Relaxed point defects in Sr2MnFeO6 (Fm-3m)

Each is one defect in a periodic cell, named by the atoms that it adds and removes. Nearby atoms may have rearranged, and its site needn't be the most stable one. Unless it was free, the lattice is the bulk crystal's, which may come from another functional.

One O vacancy (Fe6Mn6O35Sr12, net moment 44 μB), relaxed in r2SCAN:
59
Lattice="7.6439 -3.822 3.822 7.6439 3.822 -3.822 -3.822 3.822 7.6439" pbc="T T T"
O 6.942 3.822 -1.984
Sr 4.871 1.897 -1.897
Sr 8.698 1.854 -1.854
Fe 3.056 0.002 -0.002
O 4.917 0.013 -0.013
Mn 6.8 -0.001 0.001
O 8.664 0.007 -0.007
Fe 10.556 0.004 -0.004
O 12.543 -0.004 0.004
Mn 14.278 -0.001 0.001
O 2.816 1.838 0
O 6.789 1.932 -0.013
O 10.622 1.917 -0.012
O 4.871 3.776 -0.044
Fe 6.808 3.814 -0.001
O 8.706 3.823 0.02
Sr 8.691 -1.849 1.849
O 2.827 0 1.831
Sr 4.879 5.657 1.842
Sr 4.868 -1.893 1.893
O 6.788 0.007 1.887
O 10.61 -0.008 1.921
Sr 4.886 1.922 1.923
Sr 8.694 1.932 1.922
Sr 12.507 1.933 1.929
O 2.964 3.819 1.921
O 6.794 3.833 1.927
Sr 1.057 1.98 1.987
O 6.933 -1.995 3.823
Mn 2.961 -0.009 3.83
O 4.874 -0.044 3.772
Fe 6.798 -0.005 3.811
O 8.702 0.027 3.827
Mn 10.592 0.007 3.808
O -0.858 1.901 3.825
O 2.972 1.895 3.811
O 10.604 1.879 3.826
O 6.79 1.952 3.829
Fe 2.986 3.823 3.83
O 4.884 3.802 3.821
Mn 6.783 3.814 3.831
O 3.12 5.806 3.821
O 6.649 5.813 3.822
O 1.049 3.866 3.868
O 8.696 3.872 3.866
O 2.968 -0.007 5.692
Sr 1.064 1.899 5.722
Sr 4.872 1.9 5.712
Sr 8.685 1.893 5.711
O 2.967 3.835 5.712
O 6.8 3.834 5.727
O 6.782 -0.004 5.765
O -1.006 3.822 5.806
O 10.755 3.821 5.817
Fe 2.976 0.011 7.649
O 4.88 -0.005 7.617
Mn 6.77 0.014 7.637
O 2.966 1.935 7.637
O 6.788 1.901 7.652
